Relaxed structures: Fm-3m Pt(100) on I4/mcm BaTe2(112)

18 cells of Pt(100) on 2 of BaTe2(112), with [01-5] along [1-10]; the film is strained by +3.1% and −3.8% in the plane and +1.0% along its normal. The learned potential PET-MAD placed the film on the substrate, for up to three pairs of terminations. DFT then relaxed up to 6 Å on each side of the interface, with the rest of the substrate held and the rest of the film rigid, and the same atoms of each slab alone.

The interface (Ba28Pt108Te56), relaxed in r2SCAN+rVV10:
192
Lattice="0 10.1912 0 -13.5571 0 0 0 0 48" pbc="T T F"
Te -7.877 7.645 7.147
Te -1.099 7.645 7.147
Te -9.04 1.152 8.071
Te -2.261 1.152 8.071
Te -9.041 3.946 8.071
Te -2.263 3.946 8.071
Ba -12.47 5.148 8.216
Ba -5.691 5.148 8.216
Ba -12.468 10.141 8.218
Ba -5.689 10.141 8.218
Te -9.965 7.648 8.973
Te -3.186 7.648 8.973
Te -11.804 2.55 10.523
Te -5.025 2.55 10.523
Ba -9.432 0.016 11.464
Ba -2.653 0.016 11.464
Ba -9.434 5.083 11.463
Ba -2.655 5.083 11.463
Te -12.81 6.253 11.488
Te -6.032 6.253 11.488
Te -12.809 9.028 11.489
Te -6.03 9.028 11.489
Te -7.096 2.548 12.396
Te -0.318 2.548 12.396
Te -8.828 7.643 13.915
Te -2.049 7.643 13.915
Ba -13.266 0 14.836
Ba -6.488 0 14.836
Te -9.877 1.152 14.836
Te -3.098 1.152 14.836
Te -9.877 3.944 14.836
Te -3.098 3.944 14.836
Ba -13.266 5.096 14.836
Ba -6.488 5.096 14.836
Te -10.927 7.643 15.756
Te -4.148 7.643 15.756
Te -12.658 2.548 17.275
Te -5.88 2.548 17.275
Ba -10.318 0 18.196
Ba -3.54 0 18.196
Ba -10.318 5.096 18.196
Ba -3.54 5.096 18.196
Te -6.929 6.247 18.196
Te -0.15 6.247 18.196
Te -6.929 9.04 18.196
Te -0.15 9.04 18.196
Te -7.978 2.548 19.117
Te -1.2 2.548 19.117
Te -9.71 7.643 20.636
Te -2.931 7.643 20.636
Ba -7.37 0 21.556
Ba -0.592 0 21.556
Te -10.759 1.152 21.556
Te -3.981 1.152 21.556
Te -10.759 3.944 21.556
Te -3.981 3.944 21.556
Ba -7.37 5.096 21.556
Ba -0.592 5.096 21.556
Te -11.809 7.643 22.477
Te -5.03 7.643 22.477
Te -13.54 2.548 23.996
Te -6.762 2.548 23.996
Ba -4.364 5.04 24.809
Te -0.904 6.22 24.841
Te -7.698 6.302 24.846
Ba -11.106 5.193 24.897
Te -0.924 9.019 24.871
Te -7.728 9.096 24.916
Ba -4.38 10.059 24.933
Ba -11.144 10.185 24.906
Te -2.175 2.438 25.807
Te -8.865 2.656 25.882
Te -3.593 7.355 27.103
Te -10.558 7.694 27.264
Ba -1.297 4.836 28.182
Ba -8.089 5.395 28.241
Ba -8.445 0.139 28.328
Te -11.918 1.33 28.335
Ba -1.723 10.06 28.255
Te -5.023 1.348 28.44
Te -11.385 4.144 28.656
Te -4.756 4.495 29.322
Te -12.929 7.528 29.329
Te -5.487 8.327 29.279
Pt -5.982 0.256 30.827
Pt -4.27 2.395 30.819
Pt -12.666 5.245 30.757
Pt -11.874 1.318 30.884
Pt -10.268 3.532 30.894
Pt -0.639 3.003 31.021
Pt -6.75 4.163 31.001
Pt -2.75 4.731 30.985
Pt -5.179 6.438 31.028
Pt -1.403 7.03 31.002
Pt -11.025 7.556 31.049
Pt -7.539 8.153 30.981
Pt -3.551 8.713 30.992
Pt -13.473 9.393 31.027
Pt -2.107 0.79 31.129
Pt -8.143 1.886 31.076
Pt -8.887 5.872 31.152
Pt -9.656 9.856 31.159
Pt -12.279 3.366 32.908
Pt -0.957 5.021 32.942
Pt -4.059 0.519 32.973
Pt -0.181 1.073 33.007
Pt -10.083 1.671 33.006
Pt -6.21 2.197 32.963
Pt -2.531 2.776 33.007
Pt -8.512 3.884 33.01
Pt -4.761 4.46 32.986
Pt -10.813 5.572 33.014
Pt -3.242 6.71 33.011
Pt -13.014 7.272 32.984
Pt -5.508 8.425 32.982
Pt -1.775 8.996 33.011
Pt -11.56 9.569 33.042
Pt -7.708 10.13 33.012
Pt -7.003 6.166 33.071
Pt -9.287 7.862 33.059
Pt -5.874 0.229 34.979
Pt -2.123 0.793 34.966
Pt -11.921 1.374 34.986
Pt -8.143 1.925 34.959
Pt -4.381 2.49 34.974
Pt -0.61 3.064 34.952
Pt -10.422 3.625 34.962
Pt -6.631 4.173 34.99
Pt -2.865 4.753 34.965
Pt -12.673 5.315 34.974
Pt -8.902 5.884 34.992
Pt -5.127 6.445 34.993
Pt -1.349 7.015 34.951
Pt -11.181 7.587 34.995
Pt -7.378 8.164 34.987
Pt -3.63 8.713 34.974
Pt -13.428 9.292 34.983
Pt -9.647 9.86 34.972
Pt -4.002 0.511 36.941
Pt -0.236 1.077 36.941
Pt -10.027 1.643 36.941
Pt -6.261 2.209 36.941
Pt -2.495 2.776 36.941
Pt -12.287 3.342 36.941
Pt -8.521 3.908 36.941
Pt -4.755 4.474 36.941
Pt -0.989 5.04 36.941
Pt -10.78 5.607 36.941
Pt -7.014 6.173 36.941
Pt -3.249 6.739 36.941
Pt -13.04 7.305 36.941
Pt -9.274 7.871 36.941
Pt -5.508 8.438 36.941
Pt -1.742 9.004 36.941
Pt -11.534 9.57 36.941
Pt -7.768 10.136 36.941
Pt -5.883 0.226 38.917
Pt -2.117 0.792 38.917
Pt -11.909 1.359 38.917
Pt -8.143 1.925 38.917
Pt -4.377 2.491 38.917
Pt -0.611 3.057 38.917
Pt -10.402 3.623 38.917
Pt -6.636 4.189 38.917
Pt -2.87 4.756 38.917
Pt -12.662 5.322 38.917
Pt -8.896 5.888 38.917
Pt -5.13 6.454 38.917
Pt -1.364 7.02 38.917
Pt -11.155 7.587 38.917
Pt -7.389 8.153 38.917
Pt -3.624 8.719 38.917
Pt -13.415 9.285 38.917
Pt -9.649 9.851 38.917
Pt -4 0.51 40.847
Pt -0.234 1.076 40.847
Pt -10.025 1.643 40.847
Pt -6.259 2.209 40.847
Pt -2.493 2.775 40.847
Pt -12.285 3.341 40.847
Pt -8.519 3.907 40.847
Pt -4.753 4.473 40.847
Pt -0.987 5.04 40.847
Pt -10.778 5.606 40.847
Pt -7.012 6.172 40.847
Pt -3.247 6.738 40.847
Pt -13.038 7.304 40.847
Pt -9.272 7.871 40.847
Pt -5.506 8.437 40.847
Pt -1.74 9.003 40.847
Pt -11.531 9.569 40.847
Pt -7.766 10.135 40.847

The strained slab of Fm-3m Pt(100) alone (Pt108), relaxed in r2SCAN+rVV10:
108
Lattice="0 10.1912 0 -13.5571 0 0 0 0 23.04" pbc="T T F"
Pt -5.875 0.229 6.645
Pt -2.11 0.795 6.645
Pt -11.9 1.361 6.645
Pt -8.134 1.927 6.645
Pt -4.369 2.494 6.645
Pt -0.602 3.059 6.645
Pt -10.394 3.626 6.645
Pt -6.628 4.192 6.645
Pt -2.862 4.758 6.645
Pt -12.653 5.324 6.645
Pt -8.889 5.891 6.645
Pt -5.122 6.457 6.645
Pt -1.356 7.023 6.645
Pt -11.146 7.589 6.645
Pt -7.381 8.155 6.645
Pt -3.615 8.722 6.645
Pt -13.406 9.287 6.645
Pt -9.641 9.854 6.645
Pt -3.992 0.509 8.571
Pt -0.225 1.075 8.571
Pt -10.017 1.641 8.571
Pt -6.251 2.208 8.571
Pt -2.485 2.774 8.571
Pt -12.276 3.34 8.572
Pt -8.511 3.906 8.571
Pt -4.745 4.473 8.571
Pt -0.979 5.038 8.571
Pt -10.77 5.605 8.572
Pt -7.004 6.171 8.571
Pt -3.238 6.737 8.571
Pt -13.029 7.303 8.571
Pt -9.264 7.869 8.572
Pt -5.498 8.435 8.571
Pt -1.732 9.002 8.571
Pt -11.523 9.568 8.571
Pt -7.757 10.134 8.571
Pt -5.874 0.221 10.532
Pt -2.108 0.787 10.532
Pt -11.899 1.353 10.532
Pt -8.133 1.92 10.532
Pt -4.368 2.486 10.532
Pt -0.602 3.052 10.532
Pt -10.393 3.618 10.532
Pt -6.627 4.185 10.532
Pt -2.861 4.751 10.532
Pt -12.652 5.317 10.532
Pt -8.886 5.883 10.532
Pt -5.121 6.449 10.532
Pt -1.355 7.015 10.532
Pt -11.146 7.582 10.532
Pt -7.38 8.148 10.532
Pt -3.614 8.714 10.532
Pt -13.406 9.28 10.532
Pt -9.64 9.846 10.532
Pt -3.99 0.501 12.506
Pt -0.225 1.067 12.506
Pt -10.016 1.633 12.506
Pt -6.25 2.2 12.506
Pt -2.484 2.766 12.506
Pt -12.275 3.332 12.506
Pt -8.509 3.898 12.506
Pt -4.744 4.464 12.506
Pt -0.978 5.03 12.506
Pt -10.769 5.597 12.506
Pt -7.003 6.163 12.506
Pt -3.237 6.729 12.506
Pt -13.028 7.295 12.506
Pt -9.263 7.861 12.506
Pt -5.497 8.428 12.506
Pt -1.731 8.994 12.506
Pt -11.522 9.56 12.506
Pt -7.756 10.126 12.506
Pt -5.872 0.216 14.483
Pt -2.106 0.782 14.483
Pt -11.897 1.349 14.483
Pt -8.131 1.915 14.483
Pt -4.365 2.481 14.483
Pt -0.6 3.047 14.483
Pt -10.391 3.613 14.483
Pt -6.625 4.179 14.483
Pt -2.859 4.746 14.483
Pt -12.65 5.312 14.483
Pt -8.884 5.878 14.483
Pt -5.119 6.444 14.483
Pt -1.353 7.01 14.483
Pt -11.144 7.577 14.483
Pt -7.378 8.143 14.483
Pt -3.612 8.709 14.483
Pt -13.403 9.275 14.483
Pt -9.638 9.841 14.483
Pt -3.988 0.5 16.413
Pt -0.223 1.067 16.413
Pt -10.014 1.633 16.413
Pt -6.248 2.199 16.413
Pt -2.482 2.765 16.413
Pt -12.273 3.331 16.413
Pt -8.507 3.897 16.413
Pt -4.741 4.464 16.413
Pt -0.976 5.03 16.413
Pt -10.767 5.596 16.413
Pt -7.001 6.162 16.413
Pt -3.235 6.728 16.413
Pt -13.026 7.295 16.413
Pt -9.261 7.861 16.413
Pt -5.495 8.427 16.413
Pt -1.729 8.993 16.413
Pt -11.52 9.559 16.413
Pt -7.754 10.125 16.413
